Relaxed structures from a DFT study of an adlayer of Me-amd on Cu(111)

They can include metastable forms and reference structures, such as a clean host or a free molecule. Learned potentials proposed many of the starting structures, and made any amorphous part.

A slab (C28Cu100H63N14), relaxed in rev-vdW-DF2 with the first 50 atoms held:
205
Lattice="12.7551 0 0 -6.3776 11.0463 0 0 0 25" pbc="T T F"
Cu 1.275 0.736 6
Cu 3.826 0.736 6
Cu 6.378 0.736 6
Cu 8.929 0.736 6
Cu 11.48 0.736 6
Cu 0 2.946 6
Cu 2.551 2.946 6
Cu 5.102 2.946 6
Cu 7.653 2.946 6
Cu 10.204 2.946 6
Cu -1.276 5.155 6
Cu 1.275 5.155 6
Cu 3.826 5.155 6
Cu 6.378 5.155 6
Cu 8.929 5.155 6
Cu -2.551 7.364 6
Cu 0 7.364 6
Cu 2.551 7.364 6
Cu 5.102 7.364 6
Cu 7.653 7.364 6
Cu -3.827 9.573 6
Cu -1.276 9.573 6
Cu 1.275 9.573 6
Cu 3.826 9.573 6
Cu 6.378 9.573 6
Cu 0 0 8.083
Cu 2.551 0 8.083
Cu 5.102 0 8.083
Cu 7.653 0 8.083
Cu 10.204 0 8.083
Cu -1.276 2.209 8.083
Cu 1.276 2.209 8.083
Cu 3.826 2.209 8.083
Cu 6.378 2.209 8.083
Cu 8.929 2.209 8.083
Cu -2.551 4.418 8.083
Cu 0 4.418 8.083
Cu 2.551 4.418 8.083
Cu 5.102 4.418 8.083
Cu 7.653 4.418 8.083
Cu -3.827 6.628 8.083
Cu -1.276 6.628 8.083
Cu 1.275 6.628 8.083
Cu 3.826 6.628 8.083
Cu 6.378 6.628 8.083
Cu -5.102 8.837 8.083
Cu -2.551 8.837 8.083
Cu 0 8.837 8.083
Cu 2.551 8.837 8.083
Cu 5.102 8.837 8.083
Cu 2.626 1.47 10.102
Cu 7.575 1.465 10.107
Cu 1.221 3.666 10.142
Cu 3.81 3.722 10.115
Cu 6.345 3.692 10.124
Cu 7.653 5.839 10.148
Cu -3.812 8.104 10.076
Cu -1.259 8.141 10.141
Cu -5.104 10.295 10.108
Cu 0.004 10.336 10.127
Cu 2.587 10.299 10.142
Cu -2.503 10.366 10.115
Cu -0.024 1.479 10.157
Cu 10.218 1.497 10.189
Cu 8.955 3.638 10.183
Cu -2.564 5.842 10.171
Cu -0.065 5.913 10.19
Cu 2.54 5.928 10.203
Cu 5.073 5.901 10.167
Cu 1.286 8.084 10.166
Cu 6.344 8.109 10.17
Cu 5.126 10.313 10.171
Cu -1.292 3.672 10.268
Cu 3.813 8.091 10.275
Cu 1.324 0.704 12.046
Cu 7.748 7.356 12.047
Cu 8.848 0.797 12.096
Cu 2.546 2.918 12.063
Cu 5.059 2.878 12.056
Cu 7.565 2.893 12.103
Cu 1.2 5.127 12.121
Cu -2.564 7.357 12.077
Cu -3.73 9.576 12.082
Cu 1.275 9.64 12.13
Cu 11.428 0.735 12.249
Cu 6.318 5.136 12.21
Cu 8.891 5.056 12.241
Cu -0.035 7.421 12.209
Cu -1.259 9.679 12.225
Cu 3.849 0.738 12.256
Cu 6.324 0.746 12.27
Cu -0.067 2.88 12.329
Cu -1.318 5.114 12.35
Cu 3.714 5.11 12.283
Cu 5.145 7.32 12.287
Cu 3.929 9.584 12.256
Cu 6.521 9.562 12.271
Cu 2.497 7.418 12.425
Cu 10.116 2.81 12.984
H 1.673 0.831 13.967
N 5.822 6.252 13.995
H 7.607 7.389 14.036
H 2.279 2.493 14.084
H -2.216 7.391 14.142
N -0.186 7.947 14.094
N 4.358 10.359 14.074
N 0.156 2.294 14.197
N 8.975 4.582 14.159
N 6.611 9.867 14.233
H 9.157 0.681 14.263
H 4.957 3.048 14.347
N -1.567 5.143 14.316
N 3.812 5.166 14.269
H -1.915 9.131 14.333
H 6.89 4.389 14.432
N 2.099 7.793 14.36
H -4.082 9.525 14.367
H 2.297 10.027 14.411
C 1.49 1.816 14.463
H 7.797 2.886 14.46
H 1.911 4.375 14.473
Cu 4.664 0.08 14.635
H 0.427 5.647 14.555
C -1.517 8.121 14.602
C 6.896 6.902 14.729
C 3.091 10.743 14.667
C 7.829 3.947 14.775
C 4.885 5.687 14.811
H 4.137 7.897 14.758
C 5.457 10.143 14.828
C -2.747 5.019 14.901
C 0.878 7.932 14.892
H 6.159 1.99 15.046
N 10.726 2.304 14.972
C -4.929 9.73 15.043
C 2.756 4.647 15.113
C -0.727 2.28 15.208
C -0.422 5.352 15.171
C 5.245 2.551 15.299
H 7.488 6.214 15.346
C 3.192 7.878 15.306
H 6.494 7.69 15.371
H 1.721 1.61 15.52
H -4.665 10.626 15.626
H 7.321 0.395 15.675
N 4.189 1.681 15.726
H 3.059 3.745 15.666
H -0.145 4.43 15.694
H -1.644 8.079 15.69
H 2.384 5.391 15.837
H -4.952 8.904 15.77
H 3.115 10.839 15.757
H 8.852 1.972 15.864
H 7.847 3.948 15.875
H -0.594 6.121 15.93
H 3.144 8.782 15.926
H 5.521 3.324 16.023
H 3.188 7.039 16.012
C 9.873 2.223 16.154
C -2.926 5.468 16.336
C 5.12 5.699 16.307
C 5.429 10.101 16.341
N -0.776 10.492 16.34
H -2.837 6.567 16.361
C 0.781 7.948 16.401
C 6.813 0.182 16.624
C -0.23 2.349 16.647
H 6.072 5.207 16.555
H 0.8 2.712 16.704
H 9.828 3.154 16.738
H 5.2 6.726 16.692
H 5.392 9.047 16.668
H 4.319 5.19 16.85
H 8.851 5.21 16.754
H 1.259 7.039 16.801
H -0.245 7.995 16.767
H 1.33 8.799 16.822
H 6.354 10.518 16.754
H 4.575 10.612 16.793
H 10.204 1.442 16.858
C 3.72 1.726 16.999
H -2.152 5.071 17.007
H 6.65 1.153 17.137
H -0.254 1.379 17.157
H -0.868 3.028 17.228
N -2.53 9.253 17.179
N 2.653 1.017 17.298
H 1.154 10.671 17.258
C -1.45 9.972 17.399
H 5.375 2.947 17.821
H -4.117 8.118 17.905
C 4.371 2.59 18.073
H 3.742 3.467 18.303
C -3.233 8.657 18.288
C 2.149 1.042 18.648
H 1.278 0.371 18.724
C -0.888 10.173 18.798
H 5.921 0.127 18.935
H -2.629 7.917 18.857
H 1.813 2.048 18.98
H 4.448 2.015 19.006
H -3.61 9.392 19.028
H -0.081 9.446 18.998
H 2.881 0.696 19.407
H -1.658 10.023 19.563

A slab (Cu100), relaxed in rev-vdW-DF2 with the first 50 atoms held:
100
Lattice="12.7551 0 0 -6.3776 11.0463 0 0 0 25" pbc="T T F"
Cu 1.275 0.736 6
Cu 3.826 0.736 6
Cu 6.378 0.736 6
Cu 8.929 0.736 6
Cu 11.48 0.736 6
Cu 0 2.946 6
Cu 2.551 2.946 6
Cu 5.102 2.946 6
Cu 7.653 2.946 6
Cu 10.204 2.946 6
Cu -1.276 5.155 6
Cu 1.275 5.155 6
Cu 3.826 5.155 6
Cu 6.378 5.155 6
Cu 8.929 5.155 6
Cu -2.551 7.364 6
Cu 0 7.364 6
Cu 2.551 7.364 6
Cu 5.102 7.364 6
Cu 7.653 7.364 6
Cu -3.827 9.573 6
Cu -1.276 9.573 6
Cu 1.275 9.573 6
Cu 3.826 9.573 6
Cu 6.378 9.573 6
Cu 0 0 8.083
Cu 2.551 0 8.083
Cu 5.102 0 8.083
Cu 7.653 0 8.083
Cu 10.204 0 8.083
Cu -1.276 2.209 8.083
Cu 1.276 2.209 8.083
Cu 3.826 2.209 8.083
Cu 6.378 2.209 8.083
Cu 8.929 2.209 8.083
Cu -2.551 4.418 8.083
Cu 0 4.418 8.083
Cu 2.551 4.418 8.083
Cu 5.102 4.418 8.083
Cu 7.653 4.418 8.083
Cu -3.827 6.628 8.083
Cu -1.276 6.628 8.083
Cu 1.275 6.628 8.083
Cu 3.826 6.628 8.083
Cu 6.378 6.628 8.083
Cu -5.102 8.837 8.083
Cu -2.551 8.837 8.083
Cu 0 8.837 8.083
Cu 2.551 8.837 8.083
Cu 5.102 8.837 8.083
Cu -0.002 1.474 10.152
Cu 2.55 1.474 10.152
Cu 5.101 1.474 10.152
Cu 7.652 1.474 10.151
Cu 10.203 1.474 10.152
Cu -1.277 3.683 10.152
Cu 1.274 3.683 10.152
Cu 3.825 3.683 10.152
Cu 6.376 3.683 10.152
Cu 8.928 3.683 10.152
Cu -2.552 5.892 10.152
Cu -0.002 5.892 10.152
Cu 2.55 5.892 10.152
Cu 5.101 5.892 10.152
Cu 7.652 5.892 10.152
Cu -3.828 8.101 10.152
Cu -1.277 8.101 10.152
Cu 1.274 8.101 10.151
Cu 3.825 8.101 10.152
Cu 6.376 8.101 10.152
Cu -5.103 10.31 10.152
Cu -2.552 10.31 10.152
Cu -0.001 10.31 10.152
Cu 2.55 10.311 10.151
Cu 5.101 10.311 10.152
Cu 1.272 0.738 12.215
Cu 3.823 0.738 12.214
Cu 6.374 0.738 12.214
Cu 8.925 0.738 12.213
Cu 11.476 0.738 12.214
Cu -0.003 2.947 12.214
Cu 2.548 2.947 12.214
Cu 5.098 2.947 12.214
Cu 7.649 2.948 12.213
Cu 10.2 2.947 12.213
Cu -1.279 5.156 12.213
Cu 1.273 5.157 12.213
Cu 3.823 5.157 12.214
Cu 6.374 5.157 12.214
Cu 8.925 5.157 12.214
Cu -2.554 7.366 12.214
Cu -0.003 7.366 12.213
Cu 2.548 7.366 12.214
Cu 5.099 7.366 12.215
Cu 7.65 7.366 12.214
Cu -3.83 9.575 12.214
Cu -1.279 9.575 12.214
Cu 1.272 9.575 12.214
Cu 3.823 9.575 12.214
Cu 6.374 9.575 12.215
